Relaxed structures from a DFT study of these cases:
- tricarbonyl(trimethylenemethane)ruthenium adsorbed on a full inhibitor layer of iodoethane (bound by EtI → C2H4* + I* + ½ H2; 2.5 per nm²) on bare Ru(0001)
- the reaction Ru(tmm)(CO)3 → Ru(tmm)(CO)2* + CO* (Ru(tmm)(CO)3 = tricarbonyl(trimethylenemethane)ruthenium) at a full inhibitor layer of iodoethane (bound by EtI → C2H4* + I* + ½ H2; 2.5 per nm²) on bare Ru(0001)
- the reaction Ru(tmm)(CO)3 → C7H5O3Ru* + H* (by C-H scission; Ru(tmm)(CO)3 = tricarbonyl(trimethylenemethane)ruthenium) at a full inhibitor layer of iodoethane (bound by EtI → C2H4* + I* + ½ H2; 2.5 per nm²) on bare Ru(0001)
- tricarbonyl(trimethylenemethane)ruthenium adsorbed on a full inhibitor layer of iodoethane (bound by EtI → C2H4* + I* + ½ H2; 2.5 per nm²), less one molecule per cell, on bare Ru(0001)
- the reaction Ru(tmm)(CO)3 → Ru(tmm)(CO)2* + CO* (Ru(tmm)(CO)3 = tricarbonyl(trimethylenemethane)ruthenium) at a full inhibitor layer of iodoethane (bound by EtI → C2H4* + I* + ½ H2; 2.5 per nm²), less one molecule per cell, on bare Ru(0001)

They can include metastable forms and reference structures, such as a clean host or a free molecule. Learned potentials proposed many of the starting structures, and made any amorphous part.

A slab (C15H22I4O3Ru101), relaxed in r2SCAN+rVV10 with the first 50 atoms held:
145
Lattice="13.485 0 0 -6.7425 11.6784 0 0 0 27.5" pbc="T T F"
Ru 0 1.557 6
Ru 2.697 1.557 6
Ru 5.394 1.557 6
Ru 8.091 1.557 6
Ru 10.788 1.557 6
Ru -1.349 3.893 6
Ru 1.348 3.893 6
Ru 4.045 3.893 6
Ru 6.742 3.893 6
Ru 9.439 3.893 6
Ru -2.697 6.229 6
Ru 0 6.229 6
Ru 2.697 6.229 6
Ru 5.394 6.229 6
Ru 8.091 6.229 6
Ru -4.046 8.564 6
Ru -1.349 8.564 6
Ru 1.348 8.564 6
Ru 4.045 8.564 6
Ru 6.742 8.564 6
Ru -5.394 10.9 6
Ru -2.697 10.9 6
Ru 0 10.9 6
Ru 2.697 10.9 6
Ru 5.394 10.9 6
Ru 1.348 0.779 8.126
Ru 4.045 0.779 8.126
Ru 6.742 0.779 8.126
Ru 9.439 0.779 8.126
Ru 12.136 0.779 8.126
Ru 0 3.114 8.126
Ru 2.697 3.114 8.126
Ru 5.394 3.114 8.126
Ru 8.091 3.114 8.126
Ru 10.788 3.114 8.126
Ru -1.349 5.45 8.126
Ru 1.348 5.45 8.126
Ru 4.045 5.45 8.126
Ru 6.742 5.45 8.126
Ru 9.439 5.45 8.126
Ru -2.697 7.786 8.126
Ru 0 7.786 8.126
Ru 2.697 7.786 8.126
Ru 5.394 7.786 8.126
Ru 8.091 7.786 8.126
Ru -4.046 10.121 8.126
Ru -1.349 10.121 8.126
Ru 1.348 10.121 8.126
Ru 4.045 10.121 8.126
Ru 6.742 10.121 8.126
Ru 8.102 1.547 10.247
Ru 0.006 1.552 10.247
Ru 2.695 1.557 10.244
Ru 10.781 1.561 10.241
Ru -1.367 3.894 10.202
Ru 1.348 3.899 10.24
Ru 4.038 3.9 10.239
Ru 6.735 3.896 10.243
Ru 5.395 6.218 10.248
Ru 8.086 6.236 10.246
Ru 4.037 8.56 10.246
Ru -2.688 10.904 10.217
Ru 2.706 10.902 10.219
Ru 5.373 1.563 10.251
Ru 9.447 3.894 10.26
Ru -2.687 6.208 10.279
Ru -0.013 6.212 10.289
Ru 2.694 6.234 10.252
Ru -4.052 8.579 10.266
Ru -1.346 8.57 10.253
Ru 1.35 8.572 10.272
Ru 6.755 8.57 10.254
Ru -5.384 10.893 10.262
Ru 0.02 10.883 10.266
Ru 5.399 10.893 10.263
Ru 1.334 0.786 12.292
Ru 4.013 0.764 12.283
Ru 6.716 0.791 12.27
Ru 9.437 0.751 12.307
Ru -0.01 3.114 12.272
Ru 5.395 3.102 12.281
Ru 8.082 3.104 12.304
Ru 1.39 5.446 12.303
Ru 4.035 5.434 12.284
Ru 6.752 5.459 12.298
Ru 9.399 5.459 12.313
Ru -2.681 7.779 12.281
Ru 0.004 7.779 12.296
Ru 2.712 7.789 12.314
Ru 5.38 7.788 12.278
Ru 8.086 7.781 12.304
Ru -1.366 10.136 12.283
Ru 4.03 10.098 12.278
Ru 6.751 10.136 12.297
Ru 12.164 0.723 12.38
Ru 2.7 3.123 12.393
Ru 10.786 3.088 12.359
Ru -4.04 10.117 12.434
Ru 1.315 10.144 12.439
Ru -1.36 5.431 12.503
H 9.528 2.352 13.36
C -1.401 3.735 13.786
H -0.258 3.163 13.94
C 13.381 0.123 14.139
C 2.732 4.48 14.115
C -2.82 10.815 14.108
H 11.607 1.495 14.173
H -1.836 10.337 14.324
C 2.17 11.015 14.291
H 3.96 0.214 14.387
H 0.84 0.671 14.37
H 3.657 5.04 14.378
H 1.838 5.093 14.386
H 6.789 10.746 14.447
H 8.821 0.415 14.487
C 2.727 3.086 14.521
I 6.583 2.323 14.59
I 8.043 6.248 14.572
I -1.332 7.187 14.594
C -3.975 10.071 14.562
C 1.019 10.204 14.562
H 3.121 10.61 14.613
C 12.14 0.682 14.737
I 4.15 8.068 14.664
H 0.115 10.702 14.896
H 4.708 11.55 14.942
H 1.823 2.683 14.964
H 3.639 2.699 14.961
H -3.803 9.082 14.971
H 1.189 9.233 15.014
H -4.753 10.624 15.074
H 9.777 3.389 15.217
C -1.61 3.855 15.247
H 0.497 4.019 15.678
C 10.611 3.649 15.857
C -0.491 3.986 16.119
Ru 12.01 2.013 16.666
H 10.357 4.218 16.745
H -0.593 4.599 17.008
C 10.686 0.705 17.107
C 0.083 1.01 17.091
O 1.033 0.409 17.304
O 3.142 11.631 17.416
C -1.629 2.82 18.377
O -1.699 3.254 19.432

A slab (C8H16I4Ru100), relaxed in r2SCAN+rVV10 with the first 50 atoms held:
128
Lattice="13.485 0 0 -6.7425 11.6784 0 0 0 22.5" pbc="T T F"
Ru 0 1.557 6
Ru 2.697 1.557 6
Ru 5.394 1.557 6
Ru 8.091 1.557 6
Ru 10.788 1.557 6
Ru -1.349 3.893 6
Ru 1.348 3.893 6
Ru 4.045 3.893 6
Ru 6.742 3.893 6
Ru 9.439 3.893 6
Ru -2.697 6.229 6
Ru 0 6.229 6
Ru 2.697 6.229 6
Ru 5.394 6.229 6
Ru 8.091 6.229 6
Ru -4.046 8.564 6
Ru -1.349 8.564 6
Ru 1.348 8.564 6
Ru 4.045 8.564 6
Ru 6.742 8.564 6
Ru -5.394 10.9 6
Ru -2.697 10.9 6
Ru 0 10.9 6
Ru 2.697 10.9 6
Ru 5.394 10.9 6
Ru 1.348 0.779 8.126
Ru 4.045 0.779 8.126
Ru 6.742 0.779 8.126
Ru 9.439 0.779 8.126
Ru 12.136 0.779 8.126
Ru 0 3.114 8.126
Ru 2.697 3.114 8.126
Ru 5.394 3.114 8.126
Ru 8.091 3.114 8.126
Ru 10.788 3.114 8.126
Ru -1.349 5.45 8.126
Ru 1.348 5.45 8.126
Ru 4.045 5.45 8.126
Ru 6.742 5.45 8.126
Ru 9.439 5.45 8.126
Ru -2.697 7.786 8.126
Ru 0 7.786 8.126
Ru 2.697 7.786 8.126
Ru 5.394 7.786 8.126
Ru 8.091 7.786 8.126
Ru -4.046 10.121 8.126
Ru -1.349 10.121 8.126
Ru 1.348 10.121 8.126
Ru 4.045 10.121 8.126
Ru 6.742 10.121 8.126
Ru 0 1.555 10.238
Ru 8.094 6.227 10.25
Ru -2.691 10.906 10.216
Ru 2.706 10.904 10.205
Ru 5.396 10.892 10.249
Ru 8.098 1.546 10.258
Ru 2.705 1.555 10.251
Ru 5.373 1.564 10.262
Ru 10.79 1.559 10.252
Ru -1.362 3.87 10.255
Ru 1.355 3.885 10.267
Ru 4.038 3.888 10.251
Ru 6.733 3.894 10.255
Ru 9.45 3.885 10.261
Ru -2.698 6.216 10.255
Ru 0.001 6.225 10.259
Ru 2.694 6.223 10.251
Ru 5.396 6.221 10.251
Ru -4.052 8.575 10.268
Ru -1.348 8.572 10.255
Ru 1.344 8.576 10.258
Ru 4.041 8.57 10.252
Ru 6.753 8.567 10.253
Ru -5.392 10.885 10.256
Ru 0.012 10.885 10.261
Ru 1.336 0.756 12.27
Ru 4.02 0.769 12.305
Ru 6.727 0.788 12.281
Ru 9.451 0.778 12.298
Ru -0.011 3.104 12.306
Ru 5.373 3.099 12.307
Ru 8.093 3.089 12.296
Ru 10.779 3.091 12.298
Ru -1.356 5.43 12.306
Ru 1.361 5.442 12.302
Ru 9.438 5.427 12.314
Ru 4.063 5.456 12.286
Ru 6.756 5.456 12.301
Ru -2.68 7.765 12.283
Ru -0.004 7.779 12.292
Ru 2.704 7.777 12.288
Ru 5.383 7.799 12.282
Ru 8.086 7.779 12.308
Ru -1.37 10.136 12.292
Ru 4.015 10.123 12.285
Ru 6.731 10.122 12.301
Ru 12.146 0.77 12.413
Ru 2.623 3.148 12.431
Ru -4.044 10.112 12.431
Ru 1.323 10.112 12.403
C 13.311 0.021 14.125
C -2.789 10.812 14.082
C 2.516 10.814 14.076
C 1.39 3.026 14.23
C 2.146 4.251 14.233
H 9.312 0.221 14.336
H 0.27 3.183 14.274
H 1.527 5.195 14.285
H -1.786 10.349 14.297
H 3.486 10.313 14.323
H 3.981 0.214 14.37
H 0.816 0.441 14.377
H 6.553 10.612 14.377
C 12.157 0.789 14.547
C 1.328 10.118 14.529
I 6.699 2.288 14.567
I 8.093 6.211 14.567
I -1.309 6.977 14.567
I 4.087 7.183 14.583
C -3.928 10.048 14.552
H 1.676 2.22 14.899
H 3.011 4.365 14.877
H 11.347 0.254 15.027
H 12.335 1.763 14.991
H -3.73 9.062 14.959
H 1.456 9.134 14.968
H 0.544 10.716 14.982
H -4.717 10.581 15.073

A slab (C13H18I3O3Ru101), relaxed in r2SCAN+rVV10 with the first 50 atoms held:
138
Lattice="13.485 0 0 -6.7425 11.6784 0 0 0 25" pbc="T T F"
Ru 0 1.557 6
Ru 2.697 1.557 6
Ru 5.394 1.557 6
Ru 8.091 1.557 6
Ru 10.788 1.557 6
Ru -1.349 3.893 6
Ru 1.348 3.893 6
Ru 4.045 3.893 6
Ru 6.742 3.893 6
Ru 9.439 3.893 6
Ru -2.697 6.229 6
Ru 0 6.229 6
Ru 2.697 6.229 6
Ru 5.394 6.229 6
Ru 8.091 6.229 6
Ru -4.046 8.564 6
Ru -1.349 8.564 6
Ru 1.348 8.564 6
Ru 4.045 8.564 6
Ru 6.742 8.564 6
Ru -5.394 10.9 6
Ru -2.697 10.9 6
Ru 0 10.9 6
Ru 2.697 10.9 6
Ru 5.394 10.9 6
Ru 1.348 0.779 8.126
Ru 4.045 0.779 8.126
Ru 6.742 0.779 8.126
Ru 9.439 0.779 8.126
Ru 12.136 0.779 8.126
Ru 0 3.114 8.126
Ru 2.697 3.114 8.126
Ru 5.394 3.114 8.126
Ru 8.091 3.114 8.126
Ru 10.788 3.114 8.126
Ru -1.349 5.45 8.126
Ru 1.348 5.45 8.126
Ru 4.045 5.45 8.126
Ru 6.742 5.45 8.126
Ru 9.439 5.45 8.126
Ru -2.697 7.786 8.126
Ru 0 7.786 8.126
Ru 2.697 7.786 8.126
Ru 5.394 7.786 8.126
Ru 8.091 7.786 8.126
Ru -4.046 10.121 8.126
Ru -1.349 10.121 8.126
Ru 1.348 10.121 8.126
Ru 4.045 10.121 8.126
Ru 6.742 10.121 8.126
Ru 8.097 1.545 10.249
Ru 5.396 1.554 10.248
Ru 10.776 1.567 10.208
Ru 1.342 3.898 10.202
Ru 4.037 3.871 10.244
Ru 6.735 3.897 10.249
Ru -2.701 6.221 10.245
Ru 2.69 6.221 10.244
Ru 5.4 6.236 10.247
Ru -5.372 10.894 10.245
Ru -2.678 10.897 10.216
Ru 0 1.546 10.252
Ru 2.7 1.564 10.259
Ru -1.361 3.875 10.252
Ru 9.448 3.898 10.254
Ru 0.003 6.227 10.252
Ru 8.091 6.226 10.252
Ru -4.052 8.578 10.259
Ru -1.344 8.575 10.254
Ru 1.36 8.565 10.255
Ru 4.049 8.56 10.276
Ru 6.738 8.555 10.251
Ru 0.027 10.88 10.265
Ru 2.701 10.898 10.26
Ru 5.396 10.91 10.256
Ru 1.336 0.769 12.269
Ru 4.039 0.764 12.285
Ru 6.767 0.776 12.282
Ru 9.465 0.77 12.298
Ru 0.035 3.115 12.284
Ru 5.397 3.091 12.285
Ru 8.078 3.105 12.277
Ru 10.798 3.122 12.305
Ru -1.356 5.441 12.285
Ru 1.343 5.431 12.283
Ru 4.055 5.403 12.282
Ru 9.43 5.438 12.308
Ru 6.765 5.457 12.295
Ru -2.683 7.773 12.277
Ru 0.01 7.758 12.288
Ru 8.102 7.764 12.297
Ru -1.348 10.124 12.295
Ru 4.031 10.098 12.35
Ru 6.783 10.138 12.302
Ru 12.157 0.812 12.387
Ru 2.691 3.081 12.391
Ru 2.691 7.78 12.357
Ru -4.037 10.13 12.394
Ru 1.36 10.092 12.39
Ru 5.337 7.803 12.47
C 10.913 1.604 14.01
C 3.943 6.785 13.967
C 5.549 9.432 13.965
C 1.473 3.816 14.06
C -2.791 10.883 14.053
H 10.792 2.716 14.235
H 4.027 0.303 14.285
H 9.957 1.085 14.293
H 0.443 3.426 14.283
H -1.83 10.385 14.333
H 1.522 4.893 14.353
O 3.997 5.627 14.413
O 6.585 9.933 14.426
C 12.137 1.02 14.515
C 2.566 2.978 14.516
C 1.045 10.114 14.542
C -3.997 10.239 14.521
I 6.732 2.345 14.561
I 8.042 6.248 14.566
I -1.395 6.938 14.554
Ru 3.917 8.6 14.701
H 0.098 9.601 14.718
H 0.91 11.17 14.782
H -0.621 1.701 14.949
H 2.294 2.007 14.923
H -4.783 10.864 14.931
H 12.088 0.061 15.013
H 3.407 3.454 15.005
H -3.913 9.265 14.992
H 1.338 7.505 15.437
C 2.051 9.545 15.472
H 3.238 11.336 15.622
C 2.049 8.186 15.888
C 3.128 10.32 15.975
C 4.877 8.071 16.238
H 2.364 7.936 16.894
H 3.501 10.14 16.975
O 5.507 7.712 17.125

A slab (C13H18I3O3Ru101), relaxed in r2SCAN+rVV10 with the first 50 atoms held:
138
Lattice="13.485 0 0 -6.7425 11.6784 0 0 0 25" pbc="T T F"
Ru 0 1.557 6
Ru 2.697 1.557 6
Ru 5.394 1.557 6
Ru 8.091 1.557 6
Ru 10.788 1.557 6
Ru -1.349 3.893 6
Ru 1.348 3.893 6
Ru 4.045 3.893 6
Ru 6.742 3.893 6
Ru 9.439 3.893 6
Ru -2.697 6.229 6
Ru 0 6.229 6
Ru 2.697 6.229 6
Ru 5.394 6.229 6
Ru 8.091 6.229 6
Ru -4.046 8.564 6
Ru -1.349 8.564 6
Ru 1.348 8.564 6
Ru 4.045 8.564 6
Ru 6.742 8.564 6
Ru -5.394 10.9 6
Ru -2.697 10.9 6
Ru 0 10.9 6
Ru 2.697 10.9 6
Ru 5.394 10.9 6
Ru 1.348 0.779 8.126
Ru 4.045 0.779 8.126
Ru 6.742 0.779 8.126
Ru 9.439 0.779 8.126
Ru 12.136 0.779 8.126
Ru 0 3.114 8.126
Ru 2.697 3.114 8.126
Ru 5.394 3.114 8.126
Ru 8.091 3.114 8.126
Ru 10.788 3.114 8.126
Ru -1.349 5.45 8.126
Ru 1.348 5.45 8.126
Ru 4.045 5.45 8.126
Ru 6.742 5.45 8.126
Ru 9.439 5.45 8.126
Ru -2.697 7.786 8.126
Ru 0 7.786 8.126
Ru 2.697 7.786 8.126
Ru 5.394 7.786 8.126
Ru 8.091 7.786 8.126
Ru -4.046 10.121 8.126
Ru -1.349 10.121 8.126
Ru 1.348 10.121 8.126
Ru 4.045 10.121 8.126
Ru 6.742 10.121 8.126
Ru -0.001 1.542 10.245
Ru 5.394 1.558 10.249
Ru 10.781 1.564 10.21
Ru -1.359 3.879 10.247
Ru 1.344 3.904 10.212
Ru 6.736 3.894 10.249
Ru -2.697 6.221 10.246
Ru 2.686 6.215 10.232
Ru 5.394 6.23 10.248
Ru 8.093 6.223 10.248
Ru 1.349 8.571 10.235
Ru 6.745 8.56 10.247
Ru -2.681 10.9 10.215
Ru 8.1 1.543 10.252
Ru 2.704 1.566 10.26
Ru 4.029 3.886 10.27
Ru 9.45 3.895 10.257
Ru 0.019 6.221 10.261
Ru -4.053 8.576 10.258
Ru -1.355 8.579 10.251
Ru 4.052 8.562 10.257
Ru -5.378 10.894 10.258
Ru 0.02 10.886 10.26
Ru 2.701 10.896 10.264
Ru 5.395 10.907 10.273
Ru 1.335 0.766 12.267
Ru 4.038 0.766 12.287
Ru 6.764 0.778 12.281
Ru 9.478 0.77 12.297
Ru 0.028 3.118 12.277
Ru 5.398 3.098 12.298
Ru 8.087 3.097 12.281
Ru 10.807 3.113 12.302
Ru -1.347 5.444 12.294
Ru 4.129 5.413 12.318
Ru 9.438 5.436 12.306
Ru 6.75 5.458 12.305
Ru -2.683 7.772 12.277
Ru -0.018 7.79 12.279
Ru 2.686 7.848 12.342
Ru 8.101 7.759 12.295
Ru -1.354 10.121 12.297
Ru 4.013 10.069 12.337
Ru 6.772 10.135 12.313
Ru 12.166 0.806 12.397
Ru 2.697 3.069 12.402
Ru 1.335 5.41 12.405
Ru 5.371 7.799 12.391
Ru -4.04 10.127 12.398
Ru 1.353 10.098 12.385
C 2.729 6.289 13.554
C 5.583 9.045 14.024
C 10.992 1.594 14.066
C 1.365 3.667 14.114
C -2.803 10.864 14.059
H 4.023 0.282 14.294
H 10.905 2.702 14.28
H 0.384 3.146 14.269
H -1.843 10.361 14.336
H 10.037 1.106 14.37
C 12.232 0.986 14.517
C 2.543 2.915 14.517
H 1.27 4.685 14.523
O 6.509 9.738 14.45
C -4.012 10.221 14.524
I 6.752 2.313 14.564
I 8.077 6.214 14.561
I -1.383 6.962 14.557
C 1.171 10.081 14.557
O 3.283 6.086 14.669
Ru 3.944 8.233 14.76
H 0.224 9.586 14.777
H 1.068 11.145 14.789
H 2.375 1.908 14.895
H -4.798 10.846 14.937
H 12.208 0.018 14.997
H -0.511 1.646 14.952
H 3.319 3.462 15.045
H -3.931 9.245 14.993
H 3.657 11.052 15.029
C 2.215 9.53 15.444
C 3.482 10.172 15.624
H 1.301 7.629 15.879
C 2.111 8.307 16.126
C 4.96 7.81 16.282
H 3.922 10.21 16.616
H 2.55 8.187 17.108
O 5.62 7.562 17.188

A slab (C13H18I3O3Ru101), relaxed in r2SCAN+rVV10 with the first 50 atoms held:
138
Lattice="13.485 0 0 -6.7425 11.6784 0 0 0 25" pbc="T T F"
Ru 0 1.557 6
Ru 2.697 1.557 6
Ru 5.394 1.557 6
Ru 8.091 1.557 6
Ru 10.788 1.557 6
Ru -1.349 3.893 6
Ru 1.348 3.893 6
Ru 4.045 3.893 6
Ru 6.742 3.893 6
Ru 9.439 3.893 6
Ru -2.697 6.229 6
Ru 0 6.229 6
Ru 2.697 6.229 6
Ru 5.394 6.229 6
Ru 8.091 6.229 6
Ru -4.046 8.564 6
Ru -1.349 8.564 6
Ru 1.348 8.564 6
Ru 4.045 8.564 6
Ru 6.742 8.564 6
Ru -5.394 10.9 6
Ru -2.697 10.9 6
Ru 0 10.9 6
Ru 2.697 10.9 6
Ru 5.394 10.9 6
Ru 1.348 0.779 8.126
Ru 4.045 0.779 8.126
Ru 6.742 0.779 8.126
Ru 9.439 0.779 8.126
Ru 12.136 0.779 8.126
Ru 0 3.114 8.126
Ru 2.697 3.114 8.126
Ru 5.394 3.114 8.126
Ru 8.091 3.114 8.126
Ru 10.788 3.114 8.126
Ru -1.349 5.45 8.126
Ru 1.348 5.45 8.126
Ru 4.045 5.45 8.126
Ru 6.742 5.45 8.126
Ru 9.439 5.45 8.126
Ru -2.697 7.786 8.126
Ru 0 7.786 8.126
Ru 2.697 7.786 8.126
Ru 5.394 7.786 8.126
Ru 8.091 7.786 8.126
Ru -4.046 10.121 8.126
Ru -1.349 10.121 8.126
Ru 1.348 10.121 8.126
Ru 4.045 10.121 8.126
Ru 6.742 10.121 8.126
Ru -0.01 1.544 10.249
Ru 8.095 1.544 10.247
Ru 5.386 1.562 10.25
Ru 10.781 1.566 10.214
Ru 1.345 3.894 10.225
Ru 4.035 3.896 10.249
Ru 6.735 3.894 10.248
Ru -2.698 6.22 10.248
Ru 0.004 6.221 10.238
Ru 2.687 6.207 10.233
Ru 8.091 6.226 10.248
Ru -1.359 8.579 10.247
Ru 1.349 8.568 10.24
Ru -2.683 10.896 10.212
Ru 2.699 1.552 10.252
Ru -1.353 3.879 10.26
Ru 9.449 3.9 10.255
Ru 5.389 6.233 10.252
Ru -4.056 8.578 10.26
Ru 4.048 8.56 10.261
Ru 6.74 8.565 10.251
Ru -5.383 10.894 10.271
Ru 0.019 10.884 10.26
Ru 2.699 10.895 10.262
Ru 5.393 10.909 10.275
Ru 1.332 0.8 12.29
Ru 4.051 0.752 12.28
Ru 6.756 0.78 12.277
Ru 9.462 0.77 12.294
Ru 0.039 3.137 12.287
Ru 5.393 3.112 12.291
Ru 8.082 3.1 12.276
Ru 10.797 3.122 12.306
Ru -1.329 5.436 12.303
Ru 1.341 5.43 12.339
Ru 4.097 5.416 12.324
Ru 9.434 5.439 12.307
Ru 6.746 5.459 12.304
Ru -2.686 7.77 12.276
Ru -0.022 7.784 12.274
Ru 2.676 7.822 12.346
Ru 8.096 7.763 12.297
Ru -1.355 10.121 12.293
Ru 4.011 10.064 12.346
Ru 6.765 10.14 12.318
Ru 12.137 0.808 12.407
Ru 2.701 3.068 12.394
Ru 5.361 7.798 12.392
Ru -4.041 10.119 12.405
Ru 1.348 10.096 12.384
C 2.648 6.233 13.598
C 10.885 1.592 14.031
C 5.541 9.082 14.014
C 1.563 2.399 14.134
C -2.813 10.83 14.073
H 3.99 0.241 14.321
H 9.923 1.093 14.318
H 10.777 2.702 14.255
H -1.839 10.346 14.333
H 1.408 1.315 14.353
H 0.668 2.987 14.418
C 12.118 1.011 14.521
C 2.838 2.951 14.522
O 6.474 9.763 14.451
C -4 10.142 14.532
I 6.771 2.315 14.563
I 8.066 6.217 14.56
I -1.382 6.962 14.555
C 1.134 10.082 14.551
O 3.2 6.12 14.719
Ru 3.904 8.258 14.749
H 0.191 9.576 14.763
H 1.017 11.143 14.787
H 3.583 2.269 14.918
H 12.108 0.047 15.012
H -0.665 1.703 14.966
H 2.864 3.936 14.975
H -3.879 9.159 14.974
H -4.801 10.727 14.969
H 3.605 11.069 15.037
C 2.176 9.538 15.446
C 3.437 10.188 15.632
H 1.275 7.631 15.885
C 2.076 8.317 16.132
C 4.933 7.823 16.265
H 3.879 10.224 16.622
H 2.522 8.2 17.11
O 5.604 7.567 17.16

A slab (C6H12I3Ru100), relaxed in r2SCAN+rVV10 with the first 50 atoms held:
121
Lattice="13.485 0 0 -6.7425 11.6784 0 0 0 22.5" pbc="T T F"
Ru 0 1.557 6
Ru 2.697 1.557 6
Ru 5.394 1.557 6
Ru 8.091 1.557 6
Ru 10.788 1.557 6
Ru -1.349 3.893 6
Ru 1.348 3.893 6
Ru 4.045 3.893 6
Ru 6.742 3.893 6
Ru 9.439 3.893 6
Ru -2.697 6.229 6
Ru 0 6.229 6
Ru 2.697 6.229 6
Ru 5.394 6.229 6
Ru 8.091 6.229 6
Ru -4.046 8.564 6
Ru -1.349 8.564 6
Ru 1.348 8.564 6
Ru 4.045 8.564 6
Ru 6.742 8.564 6
Ru -5.394 10.9 6
Ru -2.697 10.9 6
Ru 0 10.9 6
Ru 2.697 10.9 6
Ru 5.394 10.9 6
Ru 1.348 0.779 8.126
Ru 4.045 0.779 8.126
Ru 6.742 0.779 8.126
Ru 9.439 0.779 8.126
Ru 12.136 0.779 8.126
Ru 0 3.114 8.126
Ru 2.697 3.114 8.126
Ru 5.394 3.114 8.126
Ru 8.091 3.114 8.126
Ru 10.788 3.114 8.126
Ru -1.349 5.45 8.126
Ru 1.348 5.45 8.126
Ru 4.045 5.45 8.126
Ru 6.742 5.45 8.126
Ru 9.439 5.45 8.126
Ru -2.697 7.786 8.126
Ru 0 7.786 8.126
Ru 2.697 7.786 8.126
Ru 5.394 7.786 8.126
Ru 8.091 7.786 8.126
Ru -4.046 10.121 8.126
Ru -1.349 10.121 8.126
Ru 1.348 10.121 8.126
Ru 4.045 10.121 8.126
Ru 6.742 10.121 8.126
Ru 2.701 1.552 10.247
Ru 10.778 1.561 10.211
Ru 1.343 3.894 10.239
Ru 4.038 3.893 10.241
Ru 2.696 6.217 10.25
Ru 8.09 6.228 10.25
Ru 1.359 8.569 10.245
Ru -2.685 10.899 10.21
Ru 0.009 10.879 10.247
Ru -0.01 1.549 10.254
Ru 8.095 1.547 10.256
Ru 5.384 1.562 10.252
Ru -1.356 3.877 10.269
Ru 6.735 3.894 10.259
Ru 9.448 3.892 10.266
Ru -2.697 6.222 10.256
Ru 0.009 6.226 10.255
Ru 5.381 6.225 10.256
Ru -4.048 8.579 10.269
Ru -1.348 8.572 10.261
Ru 4.047 8.559 10.259
Ru 6.741 8.571 10.255
Ru -5.388 10.89 10.259
Ru 2.696 10.899 10.257
Ru 5.401 10.906 10.259
Ru 9.445 0.744 12.315
Ru 1.336 0.783 12.292
Ru 4.048 0.753 12.293
Ru 6.769 0.763 12.294
Ru 0.027 3.12 12.301
Ru 5.382 3.114 12.299
Ru 8.079 3.099 12.288
Ru 10.805 3.106 12.318
Ru -1.344 5.436 12.306
Ru 9.432 5.435 12.315
Ru 1.379 5.473 12.283
Ru 4.029 5.466 12.294
Ru 6.729 5.461 12.314
Ru -2.676 7.77 12.288
Ru 0.032 7.782 12.315
Ru 2.714 7.777 12.3
Ru 5.357 7.8 12.296
Ru 8.077 7.787 12.309
Ru -1.337 10.127 12.31
Ru 1.358 10.106 12.291
Ru 4.055 10.071 12.289
Ru 6.729 10.114 12.296
Ru 12.133 0.746 12.411
Ru 2.687 3.118 12.407
Ru -4.054 10.118 12.418
C 10.847 1.448 14.039
C 1.479 2.438 14.11
C -2.821 10.843 14.07
H 3.982 0.26 14.316
H 9.839 0.976 14.265
H 10.816 2.535 14.328
H -1.841 10.364 14.334
H 1.423 1.355 14.369
H 0.511 2.938 14.367
C 11.977 0.686 14.539
C 2.679 3.136 14.535
C -4.007 10.158 14.547
I 6.755 2.286 14.561
I 8.038 6.248 14.561
I -1.299 7 14.556
H 5.017 11.383 14.949
H 3.473 2.552 14.99
H 2.563 4.126 14.966
H -3.875 9.179 14.996
H -4.791 10.753 15.005
H 12.758 1.222 15.07
